Relaxed structures from a DFT study of interstitial O at the metastable form of the coincidence interface of Al-terminated θ-CuAl2(001) with Ta-terminated WC-type TaN(0001)

They can include metastable forms and reference structures, such as a clean host or a free molecule. Learned potentials proposed many of the starting structures, and made any amorphous part.

A periodic cell (Al62Cu31N45OTa60), relaxed in r2SCAN with the first 48 atoms held:
199
Lattice="6.0007 6.0007 0 -12.0015 6.0007 0 -0.606 -0.1212 23.9864" pbc="T T T"
Cu -1.66 2.664 0.039
Cu 0.031 4.351 0.043
Al -8.391 5.079 0.221
Al -3.814 6.517 0.208
Al -0.982 6.486 0.233
Al 1.763 6.913 0.218
Al -7.09 9.76 0.18
Al -3.794 3.675 0.252
Al -6.525 7.131 0.318
Al -4.448 9.22 0.32
Al 0.665 2.027 0.424
Al 2.387 4.179 0.419
Al 4.504 6.298 0.414
Al -0.2 8.895 1.339
N -9.244 5.205 20.308
N -4.458 6.418 20.344
N -7.236 7.208 20.335
N -5.248 9.198 20.336
N -0.849 2.811 20.407
N -3.647 3.6 20.357
N -6.449 4.395 20.377
N 1.171 4.793 20.398
N -1.64 5.608 20.356
N -12.043 5.995 20.354
N 3.167 6.791 20.399
N 0.359 7.603 20.383
N -10.034 8.004 20.353
N -2.434 8.411 20.378
N -8.046 10.007 20.364
Ta -4.007 1.992 21.831
Ta -2.058 4.021 21.84
Ta -4.83 4.807 21.794
Ta -7.667 5.622 21.779
Ta -0.032 5.969 21.827
Ta -10.415 6.375 21.762
Ta -2.847 6.792 21.793
Ta -8.406 8.381 21.798
Ta -3.663 9.628 21.781
Ta -6.42 10.367 21.802
Ta -1.217 1.165 21.878
Ta 0.796 3.179 21.876
Ta 2.786 5.175 21.927
Ta -5.641 7.603 21.858
Ta -0.816 8.777 21.917
Cu -6.507 4.689 23.848
Cu -2.725 8.471 23.845
Cu -11.469 5.581 23.948
Cu -9.609 7.434 23.943
Cu -2.793 1.998 1.95
Cu -8.166 8.431 1.943
Cu -5.738 10.866 1.928
Cu -5.267 5.279 2.044
Cu 0.678 5.467 1.991
Cu -2.522 8.045 2.07
Al -1.314 4.004 2.475
Al -9.624 6.324 2.538
Al -0.5 1.165 2.976
Al 1.528 3.187 3.036
Al -7.608 4.402 3.242
Al -6.358 7.227 3.233
Al -4.432 9.193 3.246
Al -4.507 3.158 3.338
Al -3.193 6.014 3.259
Al -7.623 10.346 3.301
Al 2.543 6.168 3.357
Al -0.432 7.223 3.376
Cu -2.381 2.253 4.297
Cu -8.486 8.093 4.265
Cu -5.406 11.275 4.267
Cu 0.496 5.147 4.377
Cu -5.414 5.218 4.419
Cu -2.434 8.23 4.454
Al -3.249 4.309 5.389
Al -6.447 9.178 5.377
Al 2.599 4.208 5.527
Al 4.548 6.229 5.539
Al -10.486 7.266 5.482
Al -4.466 7.286 5.519
Al -6.389 3.163 5.576
Al -0.35 3.163 5.596
Al -7.44 6.114 5.63
Al 1.491 7.203 5.615
Al -3.378 10.303 5.57
Al -1.439 6.227 5.707
Cu -2.441 2.28 6.679
Cu -8.416 8.153 6.67
Cu -5.448 11.296 6.691
Cu -5.205 5.171 6.786
Cu 0.641 5.173 6.84
Cu -2.434 8.313 6.928
Al -4.956 9.044 7.532
Al -7.516 10.206 7.818
Al -4.777 2.742 7.892
Al 1.649 3.127 7.916
Al -7.225 4.338 7.937
Al 2.733 6.156 7.906
Al -2.791 4.543 7.973
Al -9.409 6.181 8.004
Al -6.518 7.009 8.143
Al -0.384 1.187 8.168
Al -0.89 6.512 8.301
Al -3.641 7.015 8.557
Cu -0.496 3.951 8.694
Cu -2.463 2.296 8.998
O 0.274 7.68 9.018
Cu -5.024 4.983 9.143
Cu -8.426 8.255 9.119
Cu -3.217 9.658 9.055
Cu -5.421 10.956 9.078
Al -7.916 10.108 10.717
Al -0.886 2.746 10.847
Al -3.634 3.582 10.821
Al -6.711 4.378 10.806
Al 1.084 4.729 10.763
Al -1.632 5.542 10.822
Al 3.158 6.769 10.818
Al 0.336 7.61 10.839
Al -10.198 7.939 10.772
Al -5.191 9.191 10.82
Al -9.425 5.291 10.865
Al -7.227 7.141 10.851
Al -2.452 8.274 10.903
Cu -0.152 0.188 10.962
Al -4.508 6.452 10.95
Ta -1.26 1.204 13.144
Ta -4.061 1.996 13.1
Ta 0.754 3.198 13.096
Ta -2.05 4.004 13.106
Ta -4.866 4.785 13.13
Ta 2.75 5.194 13.076
Ta -7.661 5.602 13.093
Ta -0.047 5.994 13.109
Ta -10.448 6.407 13.13
Ta -2.856 6.78 13.148
Ta -5.662 7.611 13.106
Ta -8.458 8.415 13.1
Ta -0.852 8.792 13.106
Ta -3.641 9.594 13.145
Ta -6.445 10.405 13.106
N -0.857 2.811 14.586
N -3.662 3.604 14.579
N -6.465 4.403 14.58
N 1.148 4.805 14.57
N -9.259 5.211 14.581
N -1.646 5.606 14.587
N -12.062 6.011 14.577
N -4.466 6.403 14.587
N 3.138 6.8 14.579
N -7.263 7.215 14.57
N 0.342 7.602 14.58
N -10.056 8.018 14.577
N -2.45 8.398 14.589
N -5.258 9.215 14.58
N -8.059 10.015 14.566
Ta -1.252 1.203 16.026
Ta -4.051 1.999 16.021
Ta 0.75 3.205 16.021
Ta -2.049 4 16.023
Ta -4.851 4.798 16.02
Ta 2.75 5.204 16.018
Ta -7.651 5.603 16.01
Ta -0.046 5.999 16.023
Ta -10.452 6.407 16.014
Ta -2.848 6.798 16.026
Ta -5.651 7.603 16.013
Ta -8.451 8.407 16.008
Ta -0.848 8.798 16.024
Ta -3.649 9.602 16.015
Ta -6.452 10.406 16.011
N -0.848 2.805 17.484
N -3.649 3.599 17.476
N -6.449 4.399 17.47
N 1.154 4.803 17.483
N -9.249 5.205 17.457
N -1.645 5.602 17.478
N -12.056 6.008 17.468
N -4.451 6.404 17.469
N 3.151 6.803 17.484
N -7.25 7.206 17.459
N 0.353 7.602 17.481
N -10.052 8.012 17.466
N -2.444 8.403 17.473
N -5.251 9.205 17.461
N -8.053 10.01 17.468
Ta -1.244 1.202 18.945
Ta -4.043 1.996 18.936
Ta 0.757 3.202 18.943
Ta -2.042 3.999 18.932
Ta -4.844 4.798 18.92
Ta 2.758 5.201 18.945
Ta -7.641 5.598 18.904
Ta -0.038 6 18.936
Ta -10.446 6.404 18.903
Ta -2.84 6.801 18.921
Ta -5.643 7.601 18.913
Ta -8.444 8.404 18.912
Ta -0.84 8.799 18.942
Ta -3.64 9.6 18.906
Ta -6.445 10.403 18.914

A periodic cell (Al62Cu31N45OTa60), relaxed in r2SCAN with the first 48 atoms held:
199
Lattice="6.0007 6.0007 0 -12.0015 6.0007 0 -0.606 -0.1212 23.9864" pbc="T T T"
Cu -1.66 2.664 0.039
Cu 0.031 4.351 0.043
Al -8.391 5.079 0.221
Al -3.814 6.517 0.208
Al -0.982 6.486 0.233
Al 1.763 6.913 0.218
Al -7.09 9.76 0.18
Al -3.794 3.675 0.252
Al -6.525 7.131 0.318
Al -4.448 9.22 0.32
Al 0.665 2.027 0.424
Al 2.387 4.179 0.419
Al 4.504 6.298 0.414
Al -0.2 8.895 1.339
N -9.244 5.205 20.308
N -4.458 6.418 20.344
N -7.236 7.208 20.335
N -5.248 9.198 20.336
N -0.849 2.811 20.407
N -3.647 3.6 20.357
N -6.449 4.395 20.377
N 1.171 4.793 20.398
N -1.64 5.608 20.356
N -12.043 5.995 20.354
N 3.167 6.791 20.399
N 0.359 7.603 20.383
N -10.034 8.004 20.353
N -2.434 8.411 20.378
N -8.046 10.007 20.364
Ta -4.007 1.992 21.831
Ta -2.058 4.021 21.84
Ta -4.83 4.807 21.794
Ta -7.667 5.622 21.779
Ta -0.032 5.969 21.827
Ta -10.415 6.375 21.762
Ta -2.847 6.792 21.793
Ta -8.406 8.381 21.798
Ta -3.663 9.628 21.781
Ta -6.42 10.367 21.802
Ta -1.217 1.165 21.878
Ta 0.796 3.179 21.876
Ta 2.786 5.175 21.927
Ta -5.641 7.603 21.858
Ta -0.816 8.777 21.917
Cu -6.507 4.689 23.848
Cu -2.725 8.471 23.845
Cu -11.469 5.581 23.948
Cu -9.609 7.434 23.943
Cu -8.251 8.464 1.949
Cu -5.785 10.899 1.934
Cu -2.831 2.004 1.96
Cu -5.289 5.335 2.036
Cu 0.636 5.534 1.973
Cu -2.607 8.047 2.057
Al -1.318 3.977 2.452
Al -9.695 6.344 2.528
Al -0.564 1.182 3.008
Al 1.463 3.228 3.016
Al -7.726 4.397 3.21
Al -6.503 7.253 3.244
Al -4.544 9.188 3.244
Al -3.226 5.976 3.314
Al -7.669 10.335 3.323
Al -4.545 3.217 3.351
Al 2.492 6.173 3.382
Al -0.51 7.29 3.393
Cu -2.494 2.275 4.321
Cu 0.391 5.177 4.323
Cu -8.626 8.134 4.297
Cu -5.499 11.257 4.294
Cu -5.554 5.253 4.366
Cu -2.555 8.254 4.437
Al -0.459 3.152 5.507
Al 4.432 6.201 5.529
Al -10.633 7.24 5.519
Al -4.586 7.296 5.49
Al -6.594 9.161 5.46
Al -6.543 3.224 5.556
Al 2.431 4.222 5.567
Al -3.434 4.297 5.609
Al -7.645 6.131 5.584
Al 1.387 7.302 5.618
Al -3.51 10.28 5.621
Al -1.65 6.232 5.674
Cu -2.493 2.209 6.705
Cu 0.417 5.213 6.728
Cu -5.48 5.27 6.702
Cu -8.65 8.173 6.722
Cu -5.599 11.238 6.724
Cu -2.621 8.323 6.971
Al -5.071 8.906 7.603
Al -0.472 7.402 7.791
Al -7.776 10.303 7.774
Al -4.508 3.227 7.888
Al -1.579 4.228 7.956
Al -7.334 4.259 7.96
Al -3.446 6.298 8.03
Al 1.332 3.293 8.135
Al -9.626 6.24 8.085
Al 2.333 6.243 8.076
Al -6.772 7.025 8.065
Al -0.49 1.173 8.157
Cu -2.566 2.242 9.041
Cu -3.422 9.807 8.989
Cu -5.313 5.199 9.066
Cu 0.128 5.516 9.127
Cu -5.7 10.868 9.079
Cu -8.574 8.344 9.153
Al 0.498 7.408 10.735
Al -7.828 10.134 10.722
Al -0.876 2.826 10.777
Al -3.671 3.609 10.783
Al 1.411 4.58 10.835
Al -1.658 5.547 10.822
Al -4.437 6.452 10.836
Al -7.2 7.167 10.799
Al -10.261 7.869 10.805
Al -2.588 8.357 10.845
O -0.815 8.699 10.759
Al -5.199 9.201 10.821
Al -6.591 4.508 10.863
Al -9.378 5.291 10.875
Al 3.261 6.746 10.868
Cu -0.148 0.178 10.991
Ta -4.041 1.98 13.095
Ta 0.762 3.192 13.107
Ta -2.034 3.985 13.101
Ta -4.833 4.783 13.114
Ta 2.781 5.191 13.105
Ta -7.646 5.609 13.089
Ta -0.026 5.974 13.124
Ta -10.433 6.402 13.141
Ta -2.828 6.779 13.114
Ta -5.633 7.602 13.084
Ta -8.439 8.416 13.093
Ta -0.826 8.772 13.089
Ta -3.622 9.598 13.144
Ta -6.419 10.4 13.121
Ta -1.235 1.206 13.162
N -0.846 2.811 14.597
N -3.646 3.595 14.575
N -6.447 4.385 14.56
N 1.169 4.796 14.587
N -9.241 5.206 14.586
N -1.638 5.6 14.579
N -12.047 6.007 14.59
N -4.447 6.407 14.574
N 3.156 6.797 14.592
N -7.244 7.216 14.562
N 0.348 7.603 14.576
N -10.04 8.016 14.58
N -2.42 8.393 14.574
N -5.239 9.205 14.579
N -8.037 10.006 14.575
Ta -1.241 1.201 16.034
Ta -4.041 1.996 16.021
Ta 0.763 3.202 16.028
Ta -2.04 3.998 16.023
Ta -4.839 4.795 16.01
Ta 2.763 5.199 16.029
Ta -7.636 5.599 16.005
Ta -0.036 5.997 16.023
Ta -10.438 6.403 16.019
Ta -2.836 6.795 16.016
Ta -5.637 7.599 16.007
Ta -8.436 8.402 16.009
Ta -0.835 8.796 16.023
Ta -3.633 9.598 16.014
Ta -6.437 10.401 16.017
N -0.842 2.804 17.487
N -3.642 3.598 17.474
N -6.44 4.398 17.466
N 1.161 4.801 17.487
N -9.238 5.201 17.456
N -1.638 5.601 17.475
N -12.046 6.005 17.472
N -4.442 6.401 17.463
N 3.159 6.801 17.488
N -7.239 7.203 17.456
N 0.361 7.6 17.48
N -10.042 8.009 17.468
N -2.435 8.4 17.469
N -5.241 9.201 17.46
N -8.044 10.006 17.471
Ta -1.239 1.201 18.948
Ta -4.039 1.995 18.937
Ta 0.761 3.2 18.945
Ta -2.038 3.999 18.932
Ta -4.84 4.797 18.918
Ta 2.762 5.199 18.948
Ta -7.635 5.597 18.903
Ta -0.035 5.999 18.937
Ta -10.44 6.402 18.904
Ta -2.836 6.8 18.918
Ta -5.638 7.599 18.911
Ta -8.438 8.402 18.913
Ta -0.836 8.798 18.941
Ta -3.635 9.597 18.905
Ta -6.44 10.4 18.916

A periodic cell (Al62Cu31N45OTa60), relaxed in r2SCAN with the first 48 atoms held:
199
Lattice="6.0007 6.0007 0 -12.0015 6.0007 0 -0.606 -0.1212 23.9864" pbc="T T T"
Cu -1.66 2.664 0.039
Cu 0.031 4.351 0.043
Al -8.391 5.079 0.221
Al -3.814 6.517 0.208
Al -0.982 6.486 0.233
Al 1.763 6.913 0.218
Al -7.09 9.76 0.18
Al -3.794 3.675 0.252
Al -6.525 7.131 0.318
Al -4.448 9.22 0.32
Al 0.665 2.027 0.424
Al 2.387 4.179 0.419
Al 4.504 6.298 0.414
Al -0.2 8.895 1.339
N -9.244 5.205 20.308
N -4.458 6.418 20.344
N -7.236 7.208 20.335
N -5.248 9.198 20.336
N -0.849 2.811 20.407
N -3.647 3.6 20.357
N -6.449 4.395 20.377
N 1.171 4.793 20.398
N -1.64 5.608 20.356
N -12.043 5.995 20.354
N 3.167 6.791 20.399
N 0.359 7.603 20.383
N -10.034 8.004 20.353
N -2.434 8.411 20.378
N -8.046 10.007 20.364
Ta -4.007 1.992 21.831
Ta -2.058 4.021 21.84
Ta -4.83 4.807 21.794
Ta -7.667 5.622 21.779
Ta -0.032 5.969 21.827
Ta -10.415 6.375 21.762
Ta -2.847 6.792 21.793
Ta -8.406 8.381 21.798
Ta -3.663 9.628 21.781
Ta -6.42 10.367 21.802
Ta -1.217 1.165 21.878
Ta 0.796 3.179 21.876
Ta 2.786 5.175 21.927
Ta -5.641 7.603 21.858
Ta -0.816 8.777 21.917
Cu -6.507 4.689 23.848
Cu -2.725 8.471 23.845
Cu -11.469 5.581 23.948
Cu -9.609 7.434 23.943
Cu -8.237 8.457 1.947
Cu -5.779 10.887 1.924
Cu -2.827 2.004 1.953
Cu -5.284 5.328 2.038
Cu 0.645 5.531 1.975
Cu -2.598 8.031 2.058
Al -1.309 3.979 2.45
Al -9.679 6.337 2.536
Al -0.546 1.181 2.992
Al 1.474 3.227 3.018
Al -7.706 4.386 3.208
Al -4.536 9.173 3.235
Al -4.532 3.215 3.349
Al -3.224 5.97 3.325
Al -6.485 7.239 3.25
Al -7.657 10.328 3.32
Al 2.507 6.177 3.378
Al -0.497 7.29 3.394
Cu -2.462 2.283 4.303
Cu 0.416 5.188 4.328
Cu -8.601 8.132 4.288
Cu -5.481 11.255 4.263
Cu -5.537 5.238 4.378
Cu -2.544 8.241 4.442
Al -0.418 3.16 5.502
Al 4.452 6.193 5.511
Al -10.603 7.235 5.484
Al -4.573 7.27 5.52
Al -6.563 9.154 5.46
Al -6.531 3.21 5.57
Al 2.465 4.227 5.568
Al -3.399 4.298 5.611
Al -7.621 6.119 5.584
Al 1.41 7.312 5.62
Al -3.497 10.268 5.589
Al -1.619 6.238 5.689
Cu -2.44 2.205 6.676
Cu -5.46 5.226 6.728
Cu 0.454 5.231 6.729
Cu -8.622 8.172 6.701
Cu -5.571 11.235 6.674
Cu -2.605 8.309 6.968
Al -5.01 8.94 7.621
Al -0.476 7.416 7.845
Al -7.686 10.271 7.809
Al -4.436 3.155 7.865
Al -0.375 1.215 8.048
Al -7.255 4.186 8.045
Al -1.519 4.221 7.962
Al -9.478 6.13 7.971
Al 2.423 6.221 8.037
Al -3.447 6.251 7.998
Al -6.718 7.002 8.019
Al 1.404 3.344 8.139
Cu -2.457 2.197 9.01
Cu -5.552 10.961 9.029
Cu -5.222 5.05 9.117
Cu 0.195 5.541 9.109
Cu -8.556 8.305 9.122
Cu -3.329 9.749 9.062
Al -3.67 3.534 10.741
Al -7.871 10.135 10.739
Al -0.88 2.79 10.794
Al -1.585 5.53 10.804
Al -4.268 6.369 10.817
Al -7.313 7.116 10.798
Al 0.362 7.507 10.779
O -5.568 7.648 10.827
Al -10.267 7.903 10.792
Al -6.645 4.375 10.854
Al 1.35 4.626 10.88
Al -9.372 5.346 10.853
Al 3.185 6.762 10.862
Al -2.38 8.361 10.87
Al -5.166 9.401 10.851
Cu -0.159 0.179 10.978
Ta -4.047 1.983 13.093
Ta 0.754 3.188 13.113
Ta -2.045 3.99 13.086
Ta -4.837 4.787 13.108
Ta 2.774 5.191 13.114
Ta -7.645 5.599 13.093
Ta -0.029 5.978 13.142
Ta -10.438 6.404 13.136
Ta -2.821 6.786 13.114
Ta -5.629 7.603 13.084
Ta -8.443 8.413 13.095
Ta -0.821 8.784 13.11
Ta -3.62 9.598 13.144
Ta -6.429 10.4 13.127
Ta -1.246 1.201 13.158
N -0.852 2.81 14.593
N -3.649 3.599 14.573
N -6.445 4.402 14.571
N 1.163 4.795 14.591
N -9.248 5.211 14.588
N -1.64 5.597 14.585
N -12.049 6.008 14.592
N -4.452 6.411 14.566
N 3.149 6.8 14.593
N -7.234 7.216 14.556
N 0.355 7.593 14.587
N -10.046 8.012 14.583
N -2.433 8.395 14.581
N -5.243 9.193 14.577
N -8.043 10.004 14.58
Ta -1.244 1.201 16.034
Ta -4.042 1.997 16.023
Ta 0.759 3.2 16.03
Ta -2.042 3.998 16.022
Ta -4.84 4.797 16.01
Ta 2.76 5.198 16.031
Ta -7.638 5.601 16.006
Ta -0.038 5.995 16.028
Ta -10.441 6.403 16.02
Ta -2.838 6.796 16.016
Ta -5.638 7.599 16.013
Ta -8.439 8.401 16.01
Ta -0.837 8.797 16.021
Ta -3.636 9.598 16.015
Ta -6.44 10.4 16.019
N -0.844 2.803 17.488
N -3.643 3.599 17.474
N -6.441 4.398 17.466
N 1.159 4.801 17.489
N -9.24 5.202 17.457
N -1.641 5.6 17.477
N -12.048 6.005 17.472
N -4.442 6.401 17.464
N 3.157 6.801 17.489
N -7.241 7.203 17.458
N 0.359 7.601 17.482
N -10.045 8.009 17.469
N -2.436 8.4 17.47
N -5.242 9.202 17.462
N -8.045 10.005 17.472
Ta -1.24 1.201 18.948
Ta -4.04 1.996 18.937
Ta 0.76 3.2 18.946
Ta -2.039 3.998 18.933
Ta -4.84 4.797 18.918
Ta 2.762 5.199 18.949
Ta -7.636 5.597 18.904
Ta -0.036 5.999 18.938
Ta -10.441 6.402 18.904
Ta -2.837 6.8 18.919
Ta -5.639 7.599 18.912
Ta -8.439 8.402 18.913
Ta -0.837 8.798 18.941
Ta -3.636 9.598 18.906
Ta -6.441 10.4 18.916

A periodic cell (Al62Cu31N45OTa60), relaxed in r2SCAN with the first 48 atoms held:
199
Lattice="6.0007 6.0007 0 -12.0015 6.0007 0 -0.606 -0.1212 23.9864" pbc="T T T"
Cu -1.66 2.664 0.039
Cu 0.031 4.351 0.043
Al -8.391 5.079 0.221
Al -3.814 6.517 0.208
Al -0.982 6.486 0.233
Al 1.763 6.913 0.218
Al -7.09 9.76 0.18
Al -3.794 3.675 0.252
Al -6.525 7.131 0.318
Al -4.448 9.22 0.32
Al 0.665 2.027 0.424
Al 2.387 4.179 0.419
Al 4.504 6.298 0.414
Al -0.2 8.895 1.339
N -9.244 5.205 20.308
N -4.458 6.418 20.344
N -7.236 7.208 20.335
N -5.248 9.198 20.336
N -0.849 2.811 20.407
N -3.647 3.6 20.357
N -6.449 4.395 20.377
N 1.171 4.793 20.398
N -1.64 5.608 20.356
N -12.043 5.995 20.354
N 3.167 6.791 20.399
N 0.359 7.603 20.383
N -10.034 8.004 20.353
N -2.434 8.411 20.378
N -8.046 10.007 20.364
Ta -4.007 1.992 21.831
Ta -2.058 4.021 21.84
Ta -4.83 4.807 21.794
Ta -7.667 5.622 21.779
Ta -0.032 5.969 21.827
Ta -10.415 6.375 21.762
Ta -2.847 6.792 21.793
Ta -8.406 8.381 21.798
Ta -3.663 9.628 21.781
Ta -6.42 10.367 21.802
Ta -1.217 1.165 21.878
Ta 0.796 3.179 21.876
Ta 2.786 5.175 21.927
Ta -5.641 7.603 21.858
Ta -0.816 8.777 21.917
Cu -6.507 4.689 23.848
Cu -2.725 8.471 23.845
Cu -11.469 5.581 23.948
Cu -9.609 7.434 23.943
Cu -2.803 2.007 1.939
Cu -8.18 8.444 1.937
Cu -5.736 10.876 1.928
Cu -5.264 5.304 2.034
Cu 0.669 5.484 2
Cu -2.523 8.083 2.083
Al -1.306 4.002 2.458
Al -9.624 6.338 2.541
Al -0.502 1.174 2.96
Al 1.514 3.212 3.052
Al -7.618 4.416 3.246
Al -6.367 7.248 3.226
Al -4.507 3.185 3.32
Al -3.193 6.042 3.258
Al -4.435 9.209 3.255
Al -7.625 10.358 3.292
Al 2.556 6.181 3.351
Al -0.439 7.251 3.389
Cu -2.365 2.297 4.269
Cu -8.493 8.112 4.253
Cu -5.409 11.29 4.269
Cu -5.424 5.242 4.403
Cu 0.512 5.209 4.404
Cu -2.435 8.242 4.476
Al -3.27 4.338 5.372
Al -6.454 9.19 5.357
Al 2.596 4.234 5.525
Al 4.554 6.27 5.516
Al -10.489 7.279 5.47
Al -4.473 7.301 5.516
Al -6.394 3.199 5.573
Al -0.318 3.212 5.559
Al -7.454 6.109 5.62
Al 1.503 7.278 5.574
Al -3.395 10.307 5.591
Al -1.448 6.24 5.748
Cu -2.39 2.363 6.647
Cu -8.418 8.146 6.654
Cu -5.469 11.315 6.704
Cu -5.224 5.204 6.773
Cu 0.651 5.227 6.884
Cu -2.432 8.321 6.95
Al -5.019 9.036 7.529
Al 2.741 6.271 7.788
Al -7.581 10.226 7.778
Al 1.588 3.054 7.869
Al -2.761 4.615 7.925
Al -4.804 2.678 7.951
Al -7.186 4.252 7.989
Al -9.415 6.137 7.998
Al -6.549 6.957 8.147
Al -0.47 1.12 8.261
Al -0.782 6.696 8.386
Al -3.706 7.02 8.528
Cu -0.502 4.003 8.705
Cu -2.497 2.362 8.97
Cu -3.262 9.665 9.032
Cu -5.019 4.931 9.127
Cu -8.447 8.233 9.094
Cu -5.52 10.897 9.104
O 2.704 5.202 10.642
Al -7.83 10.07 10.671
Al -0.891 2.764 10.829
Al -3.682 3.572 10.817
Al -6.677 4.364 10.816
Al 0.952 4.71 10.795
Al -1.648 5.552 10.783
Al -7.233 7.132 10.842
Al 0.268 7.601 10.84
Al -10.191 7.939 10.783
Al -5.148 9.136 10.814
Al -9.432 5.281 10.859
Al -4.506 6.42 10.941
Al 3.177 6.939 10.856
Al -2.432 8.268 10.865
Cu -0.113 0.24 10.973
Ta -1.265 1.2 13.148
Ta -4.077 1.992 13.11
Ta 0.752 3.187 13.106
Ta -2.058 3.992 13.104
Ta -4.864 4.782 13.137
Ta 2.741 5.192 13.093
Ta -7.658 5.596 13.088
Ta -0.053 5.985 13.119
Ta -10.444 6.402 13.138
Ta -2.85 6.775 13.133
Ta -5.659 7.605 13.102
Ta -8.454 8.411 13.097
Ta -0.859 8.788 13.119
Ta -3.641 9.59 13.142
Ta -6.448 10.406 13.093
N -0.863 2.81 14.593
N -3.664 3.599 14.586
N -6.466 4.401 14.585
N 1.156 4.799 14.577
N -9.257 5.207 14.582
N -1.653 5.598 14.591
N -12.062 6.007 14.576
N -4.463 6.401 14.586
N 3.133 6.787 14.583
N -7.261 7.212 14.568
N 0.336 7.596 14.59
N -10.055 8.013 14.58
N -2.453 8.393 14.591
N -5.257 9.209 14.576
N -8.065 10.021 14.561
Ta -1.254 1.2 16.029
Ta -4.053 1.995 16.026
Ta 0.749 3.201 16.025
Ta -2.051 3.996 16.026
Ta -4.852 4.796 16.022
Ta 2.749 5.2 16.028
Ta -7.651 5.601 16.01
Ta -0.049 5.996 16.028
Ta -10.452 6.403 16.015
Ta -2.849 6.795 16.025
Ta -5.651 7.601 16.012
Ta -8.45 8.404 16.008
Ta -0.85 8.795 16.027
Ta -3.65 9.598 16.015
Ta -6.453 10.403 16.008
N -0.85 2.802 17.486
N -3.65 3.597 17.478
N -6.45 4.398 17.472
N 1.152 4.8 17.487
N -9.249 5.203 17.457
N -1.647 5.599 17.48
N -12.056 6.005 17.468
N -4.452 6.402 17.469
N 3.151 6.801 17.488
N -7.25 7.204 17.458
N 0.352 7.6 17.484
N -10.052 8.01 17.467
N -2.445 8.4 17.474
N -5.252 9.203 17.46
N -8.052 10.007 17.469
Ta -1.244 1.201 18.946
Ta -4.043 1.995 18.938
Ta 0.756 3.2 18.945
Ta -2.042 3.998 18.934
Ta -4.844 4.797 18.921
Ta 2.758 5.199 18.948
Ta -7.641 5.598 18.904
Ta -0.039 5.998 18.938
Ta -10.446 6.403 18.903
Ta -2.841 6.8 18.921
Ta -5.643 7.6 18.912
Ta -8.443 8.403 18.912
Ta -0.841 8.798 18.944
Ta -3.64 9.599 18.906
Ta -6.445 10.401 18.913
